Relaxed crystal structures

CrP2 (Pnnm), relaxed in r2SCAN:
{"group": "Pnnm", "cell": {"a": 5.103, "b": 6.041, "c": 2.94}, "sites": [["Cr", "2a", 0, 0, 0], ["P", "4g", 0.1627, 0.3812, 0]]}

CrP2 (Pnnm), no spin, relaxed in r2SCAN:
{"group": "Pnnm", "cell": {"a": 5.216, "b": 5.872, "c": 2.729}, "sites": [["Cr", "2a", 0, 0, 0], ["P", "4g", 0.1745, 0.3791, 0]]}

CrSiP (C2/m), relaxed in r2SCAN:
{"group": "C2/m", "cell": {"a": 8.309, "b": 2.964, "c": 7.081, "beta": 116.32}, "sites": [["Cr", "4i", 0.1474, 0, 0.181], ["Si", "4i", 0.1543, 0, 0.545], ["P", "4i", 0.3985, 0, 0.1018]]}

CrSiP (C2/m), relaxed in r2SCAN:
{"group": "C2/m", "cell": {"a": 8.424, "b": 2.961, "c": 7.129, "beta": 119.2}, "sites": [["Cr", "4i", 0.1589, 0, 0.2112], ["P", "4i", 0.1449, 0, 0.5351], ["Si", "4i", 0.3926, 0, 0.0932]]}

Li2CrP2 (P63/mmc), relaxed in r2SCAN:
{"group": "P6_3/mmc", "cell": {"a": 3.487, "c": 13.893}, "sites": [["Cr", "2c", "1/3", "2/3", 0.25], ["P", "4f", "1/3", "2/3", 0.6541], ["Li", "4f", "1/3", "2/3", 0.4413]]}

CrP4 (C2/c), relaxed in PBEsol:
{"group": "C2/c", "cell": {"a": 5.148, "b": 10.647, "c": 5.623, "beta": 110.13}, "sites": [["Cr", "4e", 0, 0.9415, 0.25], ["P", "8f", 0.2286, 0.4094, 0.8253], ["P", "8f", 0.2726, 0.7839, 0.192]]}

CrP2 (Cmc21), relaxed in r2SCAN:
{"group": "Cmc2_1", "cell": {"a": 2.942, "b": 10.761, "c": 4.844}, "sites": [["Cr", "4a", 0, 0.0949, 0], ["P", "4a", 0, 0.298, 0.8006], ["P", "4a", 0, 0.4339, 0.1298]]}

NbCrP (Pnma), relaxed in r2SCAN:
{"group": "Pnma", "cell": {"a": 6.272, "b": 3.529, "c": 7.395}, "sites": [["Nb", "4c", 0.0303, 0.25, 0.6733], ["Cr", "4c", 0.1429, 0.25, 0.0619], ["P", "4c", 0.7692, 0.25, 0.1297]]}

NbCrP (Pnma), relaxed in PBEsol:
{"group": "Pnma", "cell": {"a": 6.203, "b": 3.495, "c": 7.31}, "sites": [["Nb", "4c", 0.0313, 0.25, 0.6724], ["Cr", "4c", 0.142, 0.25, 0.059], ["P", "4c", 0.7697, 0.25, 0.132]]}

CrP2 (C2/c), relaxed in r2SCAN:
{"group": "C2/c", "cell": {"a": 6.493, "b": 5.2, "c": 6.001, "beta": 115.79}, "sites": [["Cr", "4e", 0, 0.0145, 0.25], ["P", "8f", 0.1144, 0.3287, 0.5734]]}

CrP2 (I4/mcm), no spin, relaxed in r2SCAN:
{"group": "I4/mcm", "cell": {"a": 5.377, "c": 5.212}, "sites": [["Cr", "4a", 0, 0, 0.25], ["P", "8h", 0.1457, 0.6457, 0]]}

VCrP2 (P-6m2), relaxed in r2SCAN:
{"group": "P-6m2", "cell": {"a": 3.106, "c": 6.135}, "sites": [["Cr", "1a", 0, 0, 0], ["V", "1b", 0, 0, 0.5], ["P", "2h", "1/3", "2/3", 0.2451]]}

MoCrP2 (Imm2), relaxed in r2SCAN:
{"group": "Imm2", "cell": {"a": 3.199, "b": 6.177, "c": 5.506}, "sites": [["Cr", "2a", 0, 0, 0], ["Mo", "2b", 0, 0.5, -0.0091], ["P", "4d", 0, 0.2558, 0.3304]]}

WCrP2 (P-6m2), relaxed in r2SCAN:
{"group": "P-6m2", "cell": {"a": 3.251, "c": 6.218}, "sites": [["Cr", "1a", 0, 0, 0], ["W", "1b", 0, 0, 0.5], ["P", "2h", "1/3", "2/3", 0.2462]]}
